Relaxed surfaces of CoNiO2 (R-3m)

Miller indices refer to the conventional cell with roughly a = 3.0 Å, c = 14.6 Å. A slab's termination, or an adsorbate's site, needn't be the most stable one. Unless it was free, the lattice is the bulk crystal's, which may come from another functional.

A (10-14) slab with OH added as an adsorbate (Co8HNi8O17, net moment 7 μB), relaxed in r2SCAN+U with the first 8 atoms held:
34
Lattice="-5.9812 0 0 -2.9906 -5.9585 0 0 0 20.3743" pbc="T T F"
Co -7.481 -4.524 5.782
Co -4.492 -4.527 5.782
O -5.985 -3.012 5.773
O -2.994 -3.011 5.776
Ni -4.489 -1.536 5.817
Ni -1.499 -1.537 5.817
O -2.992 -0.052 5.78
O -5.983 -0.05 5.779
O -7.491 -4.513 7.901
O -4.476 -4.513 7.896
Co -5.985 -3.01 7.877
Co -2.992 -3.003 7.877
O -4.501 -1.482 7.868
O -1.487 -1.481 7.866
Ni -5.984 -0.014 7.87
Ni -2.994 -0.015 7.872
O -5.986 -5.953 9.946
Ni -7.475 -4.484 10.009
Ni -4.496 -4.477 9.993
O -5.989 -2.996 9.978
O -2.987 -3.014 9.98
Co -4.475 -1.496 9.994
Co -1.505 -1.495 9.991
O -2.993 -5.945 10.147
O -4.526 -4.418 12.022
Ni -5.972 -2.936 12.049
O -4.445 -1.495 12.046
O -1.477 -1.483 12.047
Co -5.955 -5.936 12.085
O -7.495 -4.473 12.072
Ni -2.997 -2.994 12.051
Co -8.963 -5.955 12.156
O -3.045 -5.937 13.928
H -8.174 -5.613 14.249

A (10-14) slab with OH added as an adsorbate (Co8HNi8O17, net moment 5 μB), relaxed in r2SCAN+U with the first 8 atoms held:
34
Lattice="-5.9812 0 0 -2.9906 -5.9585 0 0 0 20.3743" pbc="T T F"
Co -7.481 -4.524 5.782
Co -4.492 -4.527 5.782
O -5.985 -3.012 5.773
O -2.994 -3.011 5.776
Ni -4.489 -1.536 5.817
Ni -1.499 -1.537 5.817
O -2.992 -0.052 5.78
O -5.983 -0.05 5.779
O -7.485 -4.509 7.902
O -4.482 -4.508 7.897
Co -5.986 -3.01 7.878
Co -2.992 -3.003 7.876
O -4.497 -1.488 7.867
O -1.491 -1.485 7.865
Ni -5.985 -0.013 7.877
Ni -2.994 -0.015 7.874
O -5.985 -5.953 9.963
Ni -7.483 -4.49 10.005
Ni -4.489 -4.484 9.989
O -5.991 -3.013 10.001
O -2.985 -3.002 9.991
Co -4.486 -1.491 9.984
Co -1.494 -1.489 9.985
O -2.992 -5.949 10.07
O -4.481 -4.45 12.023
Ni -3.001 -2.988 12.042
O -4.488 -1.476 12.036
O -1.432 -1.447 12.045
Co -5.967 -5.944 12.095
O -7.558 -4.506 12.073
Ni -5.966 -2.931 12.056
Co -2.994 -5.948 12.155
O -0.067 -0.04 13.952
H -8.4 -5.36 14.29

A (10-14) slab with OH added as an adsorbate (Co8HNi8O17, net moment 9 μB), relaxed in r2SCAN+U with the first 8 atoms held:
34
Lattice="-5.9812 0 0 -2.9906 -5.9585 0 0 0 20.3743" pbc="T T F"
Co -7.481 -4.524 5.782
Co -4.492 -4.527 5.782
O -5.985 -3.012 5.773
O -2.994 -3.011 5.776
Ni -4.489 -1.536 5.817
Ni -1.499 -1.537 5.817
O -2.992 -0.052 5.78
O -5.983 -0.05 5.779
O -7.481 -4.504 7.903
O -4.487 -4.505 7.897
Co -5.985 -3.009 7.878
Co -2.992 -3.004 7.876
O -4.491 -1.491 7.866
O -1.496 -1.49 7.867
Ni -5.984 -0.014 7.881
Ni -2.994 -0.016 7.874
O -5.986 -5.953 9.972
O -2.994 -5.948 10.006
Ni -7.487 -4.489 10.006
Ni -4.476 -4.488 9.987
O -5.982 -3.013 10.003
O -2.994 -2.997 9.999
Co -4.503 -1.483 9.987
Co -1.489 -1.486 9.991
O -4.433 -4.475 12.034
Ni -2.982 -2.973 12.044
Co -5.973 -5.947 12.074
O -7.456 -4.447 12.083
Ni -5.986 -2.974 12.052
O -4.537 -1.467 12.059
O -1.515 -1.504 12.067
Co -0.008 0 12.325
O -0.113 -0.032 14.155
H -8.37 -5.528 14.607

A (10-14) slab with OH added as an adsorbate (Co8HNi8O17, net moment 9 μB), relaxed in r2SCAN+U with the first 8 atoms held:
34
Lattice="-5.9812 0 0 -2.9906 -5.9585 0 0 0 20.3743" pbc="T T F"
Co -7.481 -4.524 5.782
Co -4.492 -4.527 5.782
O -5.985 -3.012 5.773
O -2.994 -3.011 5.776
Ni -4.489 -1.536 5.817
Ni -1.499 -1.537 5.817
O -2.992 -0.052 5.78
O -5.983 -0.05 5.779
O -7.487 -4.511 7.901
O -4.482 -4.51 7.897
Co -5.986 -3.009 7.875
Co -2.993 -3.003 7.875
O -4.497 -1.487 7.867
O -1.491 -1.485 7.867
Ni -5.984 -0.015 7.884
Ni -2.994 -0.016 7.872
O -5.984 -5.957 9.956
Ni -7.482 -4.485 9.999
Ni -4.487 -4.483 9.987
O -5.99 -3.005 9.985
O -2.988 -3.006 9.983
Co -4.491 -1.491 9.991
Co -1.493 -1.487 9.991
O -2.991 -5.945 10.084
O -4.495 -4.459 12.028
Ni -5.981 -2.974 12.042
Ni -2.997 -2.98 12.036
O -4.482 -1.512 12.049
Co -5.988 -5.945 12.071
O -7.482 -4.452 12.067
O -1.494 -1.489 12.065
Co -0.025 -0.01 12.28
O -5.982 -0.006 14.086
H -8.228 -5.498 14.481

A (10-14) slab with OH added as an adsorbate (Co8HNi8O17, net moment 9 μB), relaxed in r2SCAN+U with the first 8 atoms held:
34
Lattice="-5.9812 0 0 -2.9906 -5.9585 0 0 0 20.3743" pbc="T T F"
Co -7.481 -4.524 5.782
Co -4.492 -4.527 5.782
O -5.985 -3.012 5.773
O -2.994 -3.011 5.776
Ni -4.489 -1.536 5.817
Ni -1.499 -1.537 5.817
O -2.992 -0.052 5.78
O -5.983 -0.05 5.779
O -7.487 -4.511 7.901
O -4.481 -4.51 7.897
Co -5.986 -3.01 7.874
Co -2.993 -3.003 7.874
O -4.498 -1.486 7.867
O -1.491 -1.484 7.867
Ni -5.984 -0.015 7.884
Ni -2.994 -0.016 7.871
O -5.984 -5.956 9.956
Ni -7.482 -4.485 9.999
Ni -4.487 -4.483 9.987
O -5.99 -3.005 9.984
O -2.988 -3.006 9.981
Co -4.491 -1.491 9.987
Co -1.493 -1.487 9.99
O -2.991 -5.944 10.088
O -4.497 -4.454 12.028
Ni -5.981 -2.974 12.041
Ni -2.998 -2.978 12.032
O -4.48 -1.512 12.044
Co -5.986 -5.944 12.072
O -7.484 -4.451 12.068
O -1.492 -1.492 12.064
Co -0.021 -0.012 12.275
O -5.982 -0.012 14.08
H -8.304 -5.394 14.467

A (10-14) slab with O added as an adsorbate (Co8Ni8O17, net moment 6 μB), relaxed in r2SCAN+U with the first 8 atoms held:
33
Lattice="-5.9812 0 0 -2.9906 -5.9585 0 0 0 20.3743" pbc="T T F"
Co -7.481 -4.524 5.782
Co -4.492 -4.527 5.782
O -5.985 -3.012 5.773
O -2.994 -3.011 5.776
Ni -4.489 -1.536 5.817
Ni -1.499 -1.537 5.817
O -2.992 -0.052 5.78
O -5.983 -0.05 5.779
O -7.486 -4.51 7.9
O -4.48 -4.508 7.898
Co -5.987 -3.01 7.876
Co -2.992 -3.004 7.877
O -4.498 -1.487 7.866
O -1.493 -1.486 7.866
Ni -5.985 -0.016 7.878
Ni -2.992 -0.015 7.874
O -5.981 -5.955 9.962
Ni -7.485 -4.49 9.996
Ni -4.491 -4.483 9.993
O -5.997 -3.007 9.989
O -2.987 -3 9.998
Co -4.483 -1.492 9.979
Co -1.495 -1.488 9.993
O -2.994 -5.947 10.077
O -7.564 -4.509 12.045
O -4.524 -4.428 12.025
Ni -5.972 -2.95 12.045
O -4.475 -1.484 12.029
Co -5.965 -5.941 12.096
Ni -3.016 -3.015 12.055
O -1.41 -1.445 12.064
Co -5.95 -0.026 12.17
O -2.981 -5.928 13.864

A (10-14) slab with O added as an adsorbate (Co8Ni8O17, net moment 8 μB), relaxed in r2SCAN+U with the first 8 atoms held:
33
Lattice="-5.9812 0 0 -2.9906 -5.9585 0 0 0 20.3743" pbc="T T F"
Co -7.481 -4.524 5.782
Co -4.492 -4.527 5.782
O -5.985 -3.012 5.773
O -2.994 -3.011 5.776
Ni -4.489 -1.536 5.817
Ni -1.499 -1.537 5.817
O -2.992 -0.052 5.78
O -5.983 -0.05 5.779
O -7.479 -4.511 7.91
O -4.489 -4.508 7.898
Co -5.985 -3.006 7.874
Co -2.993 -3.006 7.874
O -4.489 -1.489 7.878
O -1.498 -1.486 7.852
Ni -5.983 -0.017 7.879
Ni -2.995 -0.017 7.88
Ni -7.48 -4.492 10.006
Ni -4.489 -4.482 9.981
O -6.01 -2.989 9.989
O -2.968 -2.989 9.989
Co -4.489 -1.495 10.019
Co -1.499 -1.479 9.96
O -2.976 -0.005 10.013
O -0.021 -0.004 10.013
O -4.489 -4.382 11.997
O -7.48 -4.487 12.083
Ni -5.927 -3.049 12.062
Ni -3.051 -3.049 12.062
O -1.499 -1.825 12.113
O -4.489 -1.509 12.114
Co -8.922 -5.925 12.184
Co -6.038 -5.926 12.184
O -1.499 -0.768 13.161

A (10-14) slab with O added as an adsorbate (Co8Ni8O17, net moment 10 μB), relaxed in r2SCAN+U with the first 8 atoms held:
33
Lattice="-5.9812 0 0 -2.9906 -5.9585 0 0 0 20.3743" pbc="T T F"
Co -7.481 -4.524 5.782
Co -4.492 -4.527 5.782
O -5.985 -3.012 5.773
O -2.994 -3.011 5.776
Ni -4.489 -1.536 5.817
Ni -1.499 -1.537 5.817
O -2.992 -0.052 5.78
O -5.983 -0.05 5.779
O -7.481 -4.502 7.902
O -4.488 -4.502 7.902
Co -5.984 -3.008 7.874
Co -2.994 -3 7.874
O -4.491 -1.491 7.868
O -1.496 -1.491 7.869
Ni -5.984 -0.015 7.878
Ni -2.994 -0.015 7.873
O -5.984 -5.957 9.975
O -2.994 -5.946 9.998
Ni -7.493 -4.489 9.992
Ni -4.476 -4.489 9.992
O -5.984 -3.011 10.008
O -2.994 -2.992 10.007
Co -4.506 -1.48 9.989
Co -1.482 -1.48 9.989
Ni -5.984 -2.986 12.048
Ni -2.994 -2.978 12.048
Co -5.985 -5.945 12.066
O -7.495 -4.462 12.051
O -4.474 -4.462 12.051
O -4.51 -1.487 12.073
O -1.477 -1.487 12.073
Co -5.984 -0.016 12.38
O -2.993 -5.894 14.089

A (10-14) slab with O added as an adsorbate (Co8Ni8O17, net moment 8 μB), relaxed in r2SCAN+U with the first 8 atoms held:
33
Lattice="-5.9812 0 0 -2.9906 -5.9585 0 0 0 20.3743" pbc="T T F"
Co -7.481 -4.524 5.782
Co -4.492 -4.527 5.782
O -5.985 -3.012 5.773
O -2.994 -3.011 5.776
Ni -4.489 -1.536 5.817
Ni -1.499 -1.537 5.817
O -2.992 -0.052 5.78
O -5.983 -0.05 5.779
O -7.492 -4.514 7.898
O -4.476 -4.515 7.898
Co -5.984 -3.012 7.876
Co -2.994 -3.001 7.876
O -4.501 -1.48 7.867
O -1.486 -1.481 7.867
Ni -5.984 -0.014 7.871
Ni -2.994 -0.015 7.874
O -5.984 -5.958 9.95
Ni -7.479 -4.483 9.996
Ni -4.49 -4.484 9.996
O -5.984 -3.002 9.975
O -2.994 -3.008 9.978
Co -4.483 -1.496 9.99
Co -1.504 -1.496 9.99
O -2.994 -5.943 10.167
O -7.477 -4.443 12.029
O -4.493 -4.443 12.029
Ni -5.984 -2.953 12.045
Ni -2.994 -2.997 12.048
O -4.49 -1.495 12.04
O -1.497 -1.494 12.041
Co -5.984 -5.94 12.086
Co -0.003 -0.001 12.217
O -2.992 -5.933 13.808

A (10-14) slab with O2H added as an adsorbate (Co8HNi8O18, net moment 9 μB), relaxed in r2SCAN+U with the first 8 atoms held:
35
Lattice="-5.9812 0 0 -2.9906 -5.9585 0 0 0 20.3743" pbc="T T F"
Co -7.481 -4.524 5.782
Co -4.492 -4.527 5.782
O -5.985 -3.012 5.773
O -2.994 -3.011 5.776
Ni -4.489 -1.536 5.817
Ni -1.499 -1.537 5.817
O -2.992 -0.052 5.78
O -5.983 -0.05 5.779
O -7.488 -4.505 7.897
O -4.481 -4.504 7.898
Co -5.984 -3.004 7.871
Co -2.994 -2.998 7.883
O -4.491 -1.489 7.868
O -1.496 -1.489 7.869
Ni -5.985 -0.02 7.883
Ni -2.994 -0.018 7.871
Ni -7.484 -4.486 9.977
Ni -4.483 -4.484 9.978
O -5.982 -2.998 9.985
O -2.993 -2.98 10.034
Co -4.492 -1.493 10.005
Co -1.496 -1.493 10.007
O -2.993 0 9.958
O -0.005 -0.008 10.038
O -7.444 -4.487 11.993
O -4.501 -4.481 11.992
Ni -5.991 -2.997 12.026
Ni -2.979 -3.062 12.137
O -4.552 -1.467 12.13
O -1.464 -1.491 12.127
Co -2.984 -0.036 12.063
Co -8.959 -5.935 12.272
O -3.037 -5.37 14.082
O -2.944 -3.936 14.196
H -3.765 -3.746 14.674

A (10-14) slab with O2H added as an adsorbate (Co8HNi8O18, net moment 5 μB), relaxed in r2SCAN+U with the first 8 atoms held:
35
Lattice="-5.9812 0 0 -2.9906 -5.9585 0 0 0 20.3743" pbc="T T F"
Co -7.481 -4.524 5.782
Co -4.492 -4.527 5.782
O -5.985 -3.012 5.773
O -2.994 -3.011 5.776
Ni -4.489 -1.536 5.817
Ni -1.499 -1.537 5.817
O -2.992 -0.052 5.78
O -5.983 -0.05 5.779
O -7.487 -4.504 7.894
O -4.476 -4.503 7.898
Co -5.98 -3.001 7.873
Co -2.992 -2.994 7.886
O -4.492 -1.484 7.869
O -1.489 -1.486 7.868
Ni -5.982 -0.018 7.877
Ni -2.99 -0.016 7.872
O -5.975 -5.956 9.95
Ni -7.474 -4.476 9.967
Ni -4.479 -4.477 9.979
O -5.975 -2.992 9.99
O -2.987 -2.975 10.034
Co -4.477 -1.488 10.015
Co -1.498 -1.488 10.01
O -5.977 -0.001 10.074
O -7.47 -4.485 11.968
O -4.458 -4.493 11.994
Ni -5.989 -2.915 12.028
Co -5.981 -5.954 12.082
Co -2.986 -5.87 12.143
O -4.556 -1.425 12.104
O -1.425 -1.417 12.098
Ni -2.973 -3.06 12.166
O -2.91 -5.554 13.96
O -2.919 -4.109 14.18
H -3.785 -4.005 14.598

A (10-14) slab with O2H added as an adsorbate (Co8HNi8O18, net moment 8 μB), relaxed in r2SCAN+U with the first 8 atoms held:
35
Lattice="-5.9812 0 0 -2.9906 -5.9585 0 0 0 20.3743" pbc="T T F"
Co -7.481 -4.524 5.782
Co -4.492 -4.527 5.782
O -5.985 -3.012 5.773
O -2.994 -3.011 5.776
Ni -4.489 -1.536 5.817
Ni -1.499 -1.537 5.817
O -2.992 -0.052 5.78
O -5.983 -0.05 5.779
O -7.482 -4.512 7.899
O -4.486 -4.506 7.904
Co -5.985 -3.011 7.871
Co -2.993 -3.011 7.872
O -4.492 -1.488 7.872
O -1.495 -1.493 7.876
Ni -5.988 -0.016 7.882
Ni -2.99 -0.016 7.874
Ni -7.475 -4.49 9.988
Ni -4.493 -4.496 10.015
O -5.985 -2.99 9.971
O -2.991 -2.999 9.973
Co -4.484 -1.488 9.98
Co -1.502 -1.485 10.015
O -2.984 -0.008 9.954
O -0.014 -0.01 10.008
O -7.462 -4.429 11.998
Ni -5.979 -2.97 12.037
Ni -2.994 -3 12.042
O -4.466 -1.552 11.99
O -4.512 -4.464 12.061
O -1.518 -1.521 12.064
Co -8.933 -5.954 12.238
Co -3.021 -0.014 12.203
O -5.558 -0.031 14.11
O -4.144 -0.01 14.301
H -7.01 -5.097 14.703

A (10-14) slab with O2H added as an adsorbate (Co8HNi8O18, net moment 9 μB), relaxed in r2SCAN+U with the first 8 atoms held:
35
Lattice="-5.9812 0 0 -2.9906 -5.9585 0 0 0 20.3743" pbc="T T F"
Co -7.481 -4.524 5.782
Co -4.492 -4.527 5.782
O -5.985 -3.012 5.773
O -2.994 -3.011 5.776
Ni -4.489 -1.536 5.817
Ni -1.499 -1.537 5.817
O -2.992 -0.052 5.78
O -5.983 -0.05 5.779
O -7.483 -4.512 7.895
O -4.485 -4.508 7.905
Co -5.984 -3.008 7.873
Co -2.994 -3.004 7.874
O -4.493 -1.484 7.865
O -1.495 -1.488 7.868
Ni -5.987 -0.014 7.882
Ni -2.99 -0.016 7.877
O -5.973 -5.955 9.989
O -2.998 -5.946 10.049
Ni -7.483 -4.484 9.977
Ni -4.489 -4.492 10.009
O -5.985 -3.007 9.983
O -2.996 -2.999 9.985
Co -4.491 -1.482 9.974
Co -1.494 -1.482 9.999
O -7.51 -4.416 12.002
Ni -5.984 -2.988 12.026
Ni -3.001 -2.978 12.028
O -4.503 -1.541 12.027
O -4.489 -4.479 12.089
O -1.452 -1.46 12.095
Co -3.064 0.001 12.16
Co -5.984 -0.014 12.254
O -8.509 -5.857 14.081
O -4.099 -0.014 14.275
H -6.916 -5.175 14.795

A (10-14) slab with O2H added as an adsorbate (Co8HNi8O18, net moment 9 μB), relaxed in r2SCAN+U with the first 8 atoms held:
35
Lattice="-5.9812 0 0 -2.9906 -5.9585 0 0 0 20.3743" pbc="T T F"
Co -7.481 -4.524 5.782
Co -4.492 -4.527 5.782
O -5.985 -3.012 5.773
O -2.994 -3.011 5.776
Ni -4.489 -1.536 5.817
Ni -1.499 -1.537 5.817
O -2.992 -0.052 5.78
O -5.983 -0.05 5.779
O -7.473 -4.505 7.896
O -4.497 -4.505 7.898
Co -5.984 -2.997 7.881
Co -2.994 -3.001 7.87
O -4.484 -1.486 7.869
O -1.5 -1.488 7.87
Ni -5.984 -0.018 7.869
Ni -2.994 -0.019 7.884
Ni -7.477 -4.477 9.973
Ni -4.49 -4.479 9.975
O -5.984 -2.985 10.016
O -2.991 -2.986 9.981
Co -4.492 -1.491 10.013
Co -1.503 -1.485 10.016
O -0.009 -0.007 9.952
O -5.989 -5.955 10.053
O -4.446 -4.471 11.997
O -7.504 -4.449 11.986
Ni -2.995 -2.973 12.028
Ni -5.977 -3.033 12.122
O -4.47 -1.49 12.115
O -1.517 -1.483 12.12
Co -5.961 0 12.07
Co -5.943 -5.933 12.226
O -6.105 -5.451 14.074
O -5.879 -4.051 14.23
H -6.528 -3.832 14.913

A (10-14) slab with O2H added as an adsorbate (Co8HNi8O18, net moment 5 μB), relaxed in r2SCAN+U with the first 8 atoms held:
35
Lattice="-5.9812 0 0 -2.9906 -5.9585 0 0 0 20.3743" pbc="T T F"
Co -7.481 -4.524 5.782
Co -4.492 -4.527 5.782
O -5.985 -3.012 5.773
O -2.994 -3.011 5.776
Ni -4.489 -1.536 5.817
Ni -1.499 -1.537 5.817
O -2.992 -0.052 5.78
O -5.983 -0.05 5.779
O -7.488 -4.513 7.894
O -4.483 -4.506 7.903
Co -5.987 -3.01 7.876
Co -2.994 -3.005 7.877
O -4.498 -1.482 7.861
O -1.493 -1.488 7.869
Ni -2.99 -0.014 7.88
Ni -0.009 -0.015 7.873
O -5.981 -5.949 9.982
Ni -7.479 -4.487 9.978
Ni -4.499 -4.494 10.015
O -5.989 -3.01 9.99
O -2.995 -3.001 9.989
Co -4.484 -1.484 9.956
Co -1.507 -1.482 10.01
O -3.012 -5.944 10.08
O -7.55 -4.461 12.001
Ni -5.976 -2.951 12.029
Ni -3.006 -2.997 12.035
O -4.523 -1.495 11.984
Co -8.903 -5.956 12.129
O -4.448 -4.5 12.087
O -1.423 -1.447 12.095
Co -3.011 -0.005 12.234
O -5.655 -0.068 13.945
O -4.222 -0.006 14.199
H -7.144 -5.073 14.566

A (10-14) slab with O2H added as an adsorbate (Co8HNi8O18, net moment 9 μB), relaxed in r2SCAN+U with the first 8 atoms held:
35
Lattice="-5.9812 0 0 -2.9906 -5.9585 0 0 0 20.3743" pbc="T T F"
Co -7.481 -4.524 5.782
Co -4.492 -4.527 5.782
O -5.985 -3.012 5.773
O -2.994 -3.011 5.776
Ni -4.489 -1.536 5.817
Ni -1.499 -1.537 5.817
O -2.992 -0.052 5.78
O -5.983 -0.05 5.779
O -7.481 -4.507 7.906
O -4.485 -4.506 7.899
Co -5.986 -3.008 7.874
Co -2.992 -3.006 7.874
O -4.493 -1.491 7.869
O -1.496 -1.488 7.868
Ni -5.984 -0.014 7.883
Ni -2.994 -0.015 7.872
O -5.988 -5.95 9.964
O -2.986 -5.942 10.021
Ni -7.481 -4.485 10.005
Ni -4.489 -4.48 9.995
O -5.998 -3.007 9.99
O -2.98 -3.017 9.99
Co -4.487 -1.495 9.988
Co -1.497 -1.492 9.99
Ni -3.015 -2.96 12.042
Ni -5.963 -2.942 12.048
Co -5.961 -5.954 12.074
O -4.527 -4.425 12.053
O -4.456 -1.507 12.054
O -1.511 -1.514 12.079
O -7.458 -4.417 12.171
Co -0.057 -0.023 12.17
H -7.58 -4.641 13.632
O -8.871 -5.842 14.191
O -7.906 -5.003 14.563

A (10-14) slab with O2H added as an adsorbate (Co8HNi8O18, net moment 9 μB), relaxed in r2SCAN+U with the first 8 atoms held:
35
Lattice="-5.9812 0 0 -2.9906 -5.9585 0 0 0 20.3743" pbc="T T F"
Co -7.481 -4.524 5.782
Co -4.492 -4.527 5.782
O -5.985 -3.012 5.773
O -2.994 -3.011 5.776
Ni -4.489 -1.536 5.817
Ni -1.499 -1.537 5.817
O -2.992 -0.052 5.78
O -5.983 -0.05 5.779
O -7.481 -4.506 7.906
O -4.487 -4.504 7.898
Co -5.986 -3.007 7.874
Co -2.992 -3.005 7.874
O -4.491 -1.491 7.868
O -1.496 -1.488 7.868
Ni -5.984 -0.014 7.881
Ni -2.994 -0.014 7.873
O -5.99 -5.949 9.968
O -2.99 -5.943 10.01
Ni -7.483 -4.486 10.006
Ni -4.485 -4.482 9.992
O -5.995 -3.01 9.993
O -2.981 -3.012 9.993
Co -4.492 -1.488 9.985
Co -1.494 -1.488 9.989
Ni -5.959 -2.952 12.043
Ni -3.013 -2.954 12.037
Co -5.951 -5.943 12.079
O -4.504 -4.429 12.051
O -4.468 -1.496 12.055
O -1.513 -1.51 12.078
O -7.443 -4.422 12.171
Co -0.031 -0.043 12.201
H -7.689 -4.515 13.66
O -2.964 -5.759 14.197
O -8.08 -4.816 14.578

A (10-14) slab with O2H added as an adsorbate (Co8HNi8O18, net moment 7 μB), relaxed in r2SCAN+U with the first 8 atoms held:
35
Lattice="-5.9812 0 0 -2.9906 -5.9585 0 0 0 20.3743" pbc="T T F"
Co -7.481 -4.524 5.782
Co -4.492 -4.527 5.782
O -5.985 -3.012 5.773
O -2.994 -3.011 5.776
Ni -4.489 -1.536 5.817
Ni -1.499 -1.537 5.817
O -2.992 -0.052 5.78
O -5.983 -0.05 5.779
O -7.48 -4.507 7.906
O -4.487 -4.505 7.898
Co -5.984 -3.008 7.875
Co -2.992 -3.007 7.874
O -4.49 -1.492 7.869
O -1.496 -1.49 7.868
Ni -5.984 -0.015 7.881
Ni -2.993 -0.015 7.873
O -5.991 -5.948 9.969
O -2.99 -5.947 10.002
Ni -7.481 -4.488 10.004
Ni -4.483 -4.485 9.994
O -5.991 -3.014 9.995
O -2.98 -3.016 9.994
Co -4.49 -1.489 9.986
Co -1.494 -1.491 9.99
Ni -3.01 -2.952 12.039
Ni -5.952 -2.946 12.046
Co -5.933 -5.947 12.079
O -4.493 -4.43 12.057
O -4.463 -1.488 12.06
O -1.517 -1.522 12.073
O -7.425 -4.417 12.192
Co -0.021 -0.037 12.187
H -7.616 -4.558 13.591
O -8.873 -5.764 14.257
O -7.959 -4.86 14.565

A (10-14) slab with OH added as an adsorbate (Co8HNi8O17, net moment 9 μB), relaxed in r2SCAN+U with the first 8 atoms held:
34
Lattice="-5.9812 0 0 -2.9906 -5.9585 0 0 0 20.3743" pbc="T T F"
Co -7.481 -4.524 5.782
Co -4.492 -4.527 5.782
O -5.985 -3.012 5.773
O -2.994 -3.011 5.776
Ni -4.489 -1.536 5.817
Ni -1.499 -1.537 5.817
O -2.992 -0.052 5.78
O -5.983 -0.05 5.779
O -7.478 -4.5 7.909
O -4.485 -4.5 7.903
Co -5.982 -3.005 7.872
Co -2.994 -3.005 7.885
O -4.487 -1.495 7.873
O -1.5 -1.495 7.875
Ni -5.984 -0.017 7.873
Ni -2.991 -0.016 7.871
O -5.986 -0.012 9.946
O -2.994 -0.012 9.943
Ni -7.475 -4.489 9.991
Ni -4.484 -4.488 9.995
O -5.98 -2.996 9.992
O -2.978 -2.995 10.041
Co -4.479 -1.498 10.007
Co -1.499 -1.506 10.01
O -7.443 -4.484 12.012
O -4.532 -4.494 12.019
O -4.512 -1.456 12.043
Co -2.993 -5.914 12.12
Ni -5.961 -2.973 12.058
O -1.46 -1.474 12.056
Co -2.99 -0.016 12.114
Ni -2.988 -2.999 12.218
O -3.013 -3.234 14.091
H -2.196 -2.94 14.509

A (10-14) slab with OH added as an adsorbate (Co8HNi8O17, net moment 9 μB), relaxed in r2SCAN+U with the first 8 atoms held:
34
Lattice="-5.9812 0 0 -2.9906 -5.9585 0 0 0 20.3743" pbc="T T F"
Co -7.481 -4.524 5.782
Co -4.492 -4.527 5.782
O -5.985 -3.012 5.773
O -2.994 -3.011 5.776
Ni -4.489 -1.536 5.817
Ni -1.499 -1.537 5.817
O -2.992 -0.052 5.78
O -5.983 -0.05 5.779
O -7.482 -4.502 7.899
O -4.489 -4.503 7.898
Co -5.984 -3.004 7.875
Co -2.994 -3.005 7.887
O -4.491 -1.489 7.866
O -1.493 -1.491 7.87
Ni -5.985 -0.015 7.87
Ni -2.994 -0.016 7.874
O -2.996 -5.953 9.974
Ni -7.472 -4.473 9.995
Ni -4.49 -4.48 9.987
O -5.972 -3.006 10.017
O -3.009 -3.005 10.035
Co -4.489 -1.504 9.992
Co -1.516 -1.521 10
O -2.994 -0.002 9.961
Co -3.021 -5.912 12.041
O -4.426 -4.585 12.034
O -7.417 -4.488 12.032
Ni -5.985 -2.981 12.085
O -1.47 -1.469 12.068
O -4.698 -1.343 12.081
Co -3.016 -0.059 12.106
Ni -2.942 -3.021 12.26
O -3.282 -2.993 14.088
H -2.631 -2.523 14.617

A (10-14) slab with OH added as an adsorbate (Co8HNi8O17, net moment 9 μB), relaxed in r2SCAN+U with the first 8 atoms held:
34
Lattice="-5.9812 0 0 -2.9906 -5.9585 0 0 0 20.3743" pbc="T T F"
Co -7.481 -4.524 5.782
Co -4.492 -4.527 5.782
O -5.985 -3.012 5.773
O -2.994 -3.011 5.776
Ni -4.489 -1.536 5.817
Ni -1.499 -1.537 5.817
O -2.992 -0.052 5.78
O -5.983 -0.05 5.779
O -7.489 -4.496 7.901
O -4.478 -4.494 7.899
Co -5.985 -3.006 7.876
Co -2.994 -2.997 7.883
O -4.481 -1.496 7.866
O -1.507 -1.497 7.868
Ni -5.985 -0.017 7.875
Ni -2.992 -0.011 7.874
O -5.982 -5.951 9.955
Ni -7.475 -4.489 9.996
Ni -4.488 -4.488 9.996
O -5.985 -3.007 9.986
Co -4.489 -1.5 9.99
Co -1.497 -1.502 10.004
O -0.008 -0.008 9.958
O -2.988 -3.006 10.109
O -7.46 -4.463 12.035
O -4.502 -4.479 12.035
Co -2.988 -5.904 12.102
Ni -5.964 -2.983 12.051
O -4.501 -1.475 12.051
O -1.483 -1.498 12.095
Co -2.993 -0.043 12.09
Ni -2.986 -2.99 12.153
O -3.031 -3.05 13.98
H -2.234 -2.61 14.299

A (10-14) slab with O added as an adsorbate (Co8Ni8O17, net moment 10 μB), relaxed in r2SCAN+U with the first 8 atoms held:
33
Lattice="-5.9812 0 0 -2.9906 -5.9585 0 0 0 20.3743" pbc="T T F"
Co -7.481 -4.524 5.782
Co -4.492 -4.527 5.782
O -5.985 -3.012 5.773
O -2.994 -3.011 5.776
Ni -4.489 -1.536 5.817
Ni -1.499 -1.537 5.817
O -2.992 -0.052 5.78
O -5.983 -0.05 5.779
O -7.49 -4.494 7.899
O -4.478 -4.494 7.9
Co -5.984 -3.007 7.876
Co -2.994 -3.001 7.883
O -4.479 -1.497 7.867
O -1.509 -1.497 7.868
Ni -5.984 -0.016 7.875
Ni -2.994 -0.011 7.875
O -5.984 -5.953 9.961
O -2.994 -5.954 9.962
Ni -7.477 -4.484 10
Ni -4.491 -4.484 10
O -5.984 -3.005 9.983
Co -4.492 -1.489 9.988
Co -1.495 -1.489 9.989
O -2.994 -3.005 10.105
O -4.497 -1.493 12.046
O -1.49 -1.492 12.048
Co -2.993 -5.908 12.097
O -7.472 -4.454 12.051
O -4.496 -4.453 12.053
Ni -5.984 -2.972 12.051
Ni -2.994 -2.959 12.128
Co -2.994 -0.01 12.108
O -2.99 -2.883 13.9
